Relaxed crystal structures

As4OS5 (Cm), relaxed in r2SCAN+D4:
{"group": "Cm", "cell": {"a": 6.604, "b": 11.684, "c": 7.164, "beta": 113.49}, "sites": [["As", "2a", 0.1924, 0, 0.2872], ["As", "2a", 0.7976, 0, 0.7215], ["As", "4b", 0.6684, 0.1097, 0.141], ["S", "2a", 0.1633, 0, 0.9713], ["S", "4b", 0.0246, 0.1469, 0.3584], ["S", "4b", 0.6583, 0.1477, 0.8319], ["O", "2a", 0.4628, 0, 0.4171]]}

(As4S5)(As4OS5) (Cm), no spin, relaxed in r2SCAN+D4:
{"group": "Cm", "cell": {"a": 6.673, "b": 11.807, "c": 13.763, "beta": 114.22}, "sites": [["As", "2a", 0.1924, 0, 0.1436], ["As", "2a", 0.7915, 0, 0.8553], ["As", "4b", 0.6732, 0.1086, 0.0755], ["S", "2a", 0.1548, 0, 0.9755], ["S", "4b", 0.0297, 0.1453, 0.183], ["S", "4b", 0.6545, 0.1461, 0.9122], ["O", "2a", 0.4609, 0, 0.2079], ["As", "2a", 0.2412, 0, 0.6819], ["As", "2a", 0.8249, 0, 0.3826], ["As", "4b", 0.6871, 0.1084, 0.5935], ["S", "2a", 0.1783, 0, 0.5084], ["S", "4b", 0.0404, 0.1419, 0.7045], ["S", "4b", 0.6648, 0.1444, 0.4308]]}

As3POS5 (Cm), relaxed in r2SCAN+D4:
{"group": "Cm", "cell": {"a": 6.622, "b": 11.774, "c": 6.976, "beta": 112.49}, "sites": [["P", "2a", 0.176, 0, 0.271], ["As", "2a", 0.7994, 0, 0.7127], ["As", "4b", 0.6677, 0.1088, 0.1367], ["S", "2a", 0.1518, 0, 0.965], ["S", "4b", 0.0262, 0.1398, 0.3414], ["S", "4b", 0.6522, 0.1461, 0.8186], ["O", "2a", 0.4153, 0, 0.3942]]}

As3POS5 (Cm), relaxed in r2SCAN:
{"group": "Cm", "cell": {"a": 6.742, "b": 12.321, "c": 7.141, "beta": 112.77}, "sites": [["P", "2a", 0.176, 0, 0.271], ["As", "2a", 0.7982, 0, 0.727], ["As", "4b", 0.6741, 0.1042, 0.1438], ["S", "2a", 0.1484, 0, 0.9708], ["S", "4b", 0.0276, 0.134, 0.3381], ["S", "4b", 0.6521, 0.1388, 0.83], ["O", "2a", 0.4112, 0, 0.3935]]}

As3POS5 (P1), relaxed in r2SCAN+D4:
{"group": "P1", "cell": {"a": 7.027, "b": 6.343, "c": 6.626, "alpha": 107.83, "beta": 111.8, "gamma": 66.23}, "sites": [["P", "1a", 0.176, 0, 0.271], ["As", "1a", 0.7726, 0.0211, 0.7259], ["As", "1a", 0.6413, 0.2399, 0.2459], ["As", "1a", 0.7656, 0.7909, 0.1589], ["S", "1a", 0.1185, 0.0124, 0.9442], ["S", "1a", 0.9698, 0.2901, 0.4247], ["S", "1a", 0.1293, 0.7115, 0.3065], ["S", "1a", 0.5574, 0.3195, 0.9106], ["S", "1a", 0.7238, 0.7275, 0.7972], ["O", "1a", 0.4049, -0.0067, 0.3794]]}

As3POS5 (P21/m), relaxed in r2SCAN+D4:
{"group": "P2_1/m", "cell": {"a": 7.04, "b": 11.171, "c": 6.599, "beta": 111.75}, "sites": [["P", "2e", 0.1195, 0.25, 0.1686], ["As", "2e", 0.7283, 0.25, 0.6121], ["As", "4f", 0.6509, 0.3644, 0.0865], ["S", "2e", 0.0704, 0.25, 0.8388], ["S", "4f", -0.011, 0.3985, 0.2574], ["S", "4f", 0.5964, 0.4019, 0.7373], ["O", "2e", 0.3451, 0.25, 0.2817]]}

As3PO2S4 (P21/m), relaxed in r2SCAN+D4:
{"group": "P2_1/m", "cell": {"a": 7.286, "b": 11.012, "c": 6.563, "beta": 119.61}, "sites": [["P", "2e", 0.1272, 0.25, 0.1848], ["As", "2e", 0.7278, 0.25, 0.6527], ["As", "4f", 0.6852, 0.3669, 0.1293], ["O", "2e", -0.0003, 0.25, 0.9117], ["S", "4f", 1.0362, 0.3996, 0.3089], ["S", "4f", 0.587, 0.4033, 0.7557], ["O", "2e", 0.3574, 0.25, 0.2703]]}

As3PO2S4 (P-1), relaxed in r2SCAN+D4:
{"group": "P-1", "cell": {"a": 6.725, "b": 11.24, "c": 6.532, "alpha": 92.88, "beta": 110.36, "gamma": 92.41}, "sites": [["P", "2i", 0.1454, 0.2634, 0.2062], ["As", "2i", 0.7555, 0.2689, 0.6552], ["As", "2i", 0.6568, 0.371, 0.0784], ["As", "2i", 0.6452, 0.1435, 0.0914], ["S", "2i", 0.1156, 0.2542, 0.8803], ["S", "2i", 1.0024, 0.4117, 0.2826], ["S", "2i", 0.9913, 0.116, 0.2813], ["S", "2i", 0.6108, 0.104, 0.7434], ["O", "2i", 0.6703, 0.3759, 0.8092], ["O", "2i", 0.3762, 0.2722, 0.3377]]}

As3PO2S4 (P21/m), relaxed in r2SCAN+D4:
{"group": "P2_1/m", "cell": {"a": 7.507, "b": 11.25, "c": 6.196, "beta": 120.01}, "sites": [["P", "2e", 0.1405, 0.25, 0.2103], ["As", "2e", 0.6447, 0.25, 0.5735], ["As", "4f", 0.3059, 0.3646, 0.7698], ["O", "2e", 0.0151, 0.25, 0.933], ["S", "4f", 0.0744, 0.3964, 0.3622], ["S", "4f", 0.603, 0.3998, 0.7853], ["O", "2e", 0.374, 0.25, 0.295]]}

As3PO2S4 (P21/m), relaxed in r2SCAN+D4:
{"group": "P2_1/m", "cell": {"a": 6.405, "b": 10.386, "c": 6.93, "beta": 99.84}, "sites": [["P", "2e", 0.1606, 0.25, 0.5126], ["As", "2e", 0.9647, 0.25, 0.9979], ["As", "4f", 0.7284, 0.3734, 0.3937], ["S", "2e", 0.2637, 0.25, 0.2427], ["S", "2e", 0.4042, 0.25, 0.7191], ["S", "4f", 0.7785, 0.4149, 1.0899], ["O", "4f", 1.011, 0.3695, 0.5195]]}
